Relaxed surfaces of Y3Te4 (Pm-3m)

Miller indices refer to the conventional cell with roughly a = 6.1 Å. A slab's termination, or an adsorbate's site, needn't be the most stable one. Unless it was free, the lattice is the bulk crystal's, which may come from another functional.

A (100) slab (12 Te and 9 Y atoms), relaxed in r2SCAN+rVV10 with the first 7 atoms held:
21
Lattice="6.1018 0 0 0 6.1018 0 0 0 30.5544" pbc="T T F"
Te 3.051 0 13.752
Te 0 3.051 13.752
Y 3.051 3.051 13.752
Te 0 0 16.803
Y 3.051 0 16.803
Y 0 3.051 16.803
Te 3.051 3.051 16.803
Y 3.051 3.051 7.64
Te 3.051 0 7.651
Te 0 3.051 7.651
Y 3.051 0 10.65
Y 0 3.051 10.65
Te 3.051 3.051 10.67
Te 0 0 10.813
Te 3.051 0 19.837
Te 0 3.051 19.837
Y 3.051 3.051 19.899
Y 3.051 0 22.698
Y 0 3.051 22.698
Te 3.051 3.051 23.113
Te 0 0 23.397

A (110) slab (16 Te and 12 Y atoms), relaxed in r2SCAN+rVV10:
28
Lattice="6.1018 0 0 0 8.6292 0 0 0 32.5584" pbc="T T F"
Te 0 1.758 7.399
Y 3.051 2.221 7.972
Te 3.051 8.524 9.741
Te 3.051 4.346 9.81
Y 0 0.17 10.01
Te 0 6.428 11.857
Te 0 2.226 12.034
Y 3.051 2.156 11.983
Y 3.051 6.493 11.993
Te 3.051 0.014 14.119
Te 3.051 4.327 14.124
Y 0 4.395 14.155
Te 0 2.231 16.29
Y 3.051 2.168 16.285
Te 0 6.545 16.269
Y 3.051 6.482 16.274
Te 3.051 0.012 18.434
Y 0 0.08 18.404
Te 3.051 4.329 18.439
Te 0 6.54 20.525
Y 3.051 2.179 20.565
Y 3.051 6.47 20.575
Te 0 2.113 20.702
Y 0 4.484 22.549
Te 3.051 0.031 22.749
Te 3.051 4.209 22.818
Y 3.051 6.535 24.586
Te 0 6.073 25.159

A (310) slab (24 Te and 18 Y atoms), relaxed in r2SCAN+rVV10 with the first 18 atoms held:
42
Lattice="6.1018 0 0 0 19.2955 0 0 0 26.8773" pbc="T T F"
Te 0 8.683 11.509
Y 3.051 8.683 11.509
Te 0 18.331 11.509
Y 3.051 18.331 11.509
Y 0 5.789 12.474
Te 3.051 5.789 12.474
Te 3.051 15.436 12.474
Te 0 2.894 13.439
Y 3.051 2.894 13.439
Te 0 12.542 13.439
Y 3.051 12.542 13.439
Y 0 0 14.403
Te 3.051 0 14.403
Te 3.051 9.648 14.403
Te 0 6.753 15.368
Y 3.051 6.753 15.368
Te 0 16.401 15.368
Y 3.051 16.401 15.368
Te 0 0.54 7.198
Y 3.051 0.688 7.891
Te 3.051 17.14 8.506
Te 3.051 7.8 8.709
Y 0 17.279 8.831
Te 0 14.2 9.094
Te 0 4.792 9.614
Y 3.051 5.086 9.559
Y 3.051 14.431 9.806
Te 3.051 11.516 10.438
Te 3.051 1.949 10.462
Y 0 11.56 10.733
Te 3.051 3.928 16.286
Te 3.051 13.481 16.381
Y 0 13.589 16.379
Y 3.051 10.504 17.141
Y 3.051 1.087 17.166
Te 0 1.013 17.268
Te 0 10.74 17.638
Y 0 7.879 17.964
Te 3.051 17.561 18.225
Te 3.051 7.704 18.407
Y 3.051 14.882 19.019
Te 0 14.407 19.378
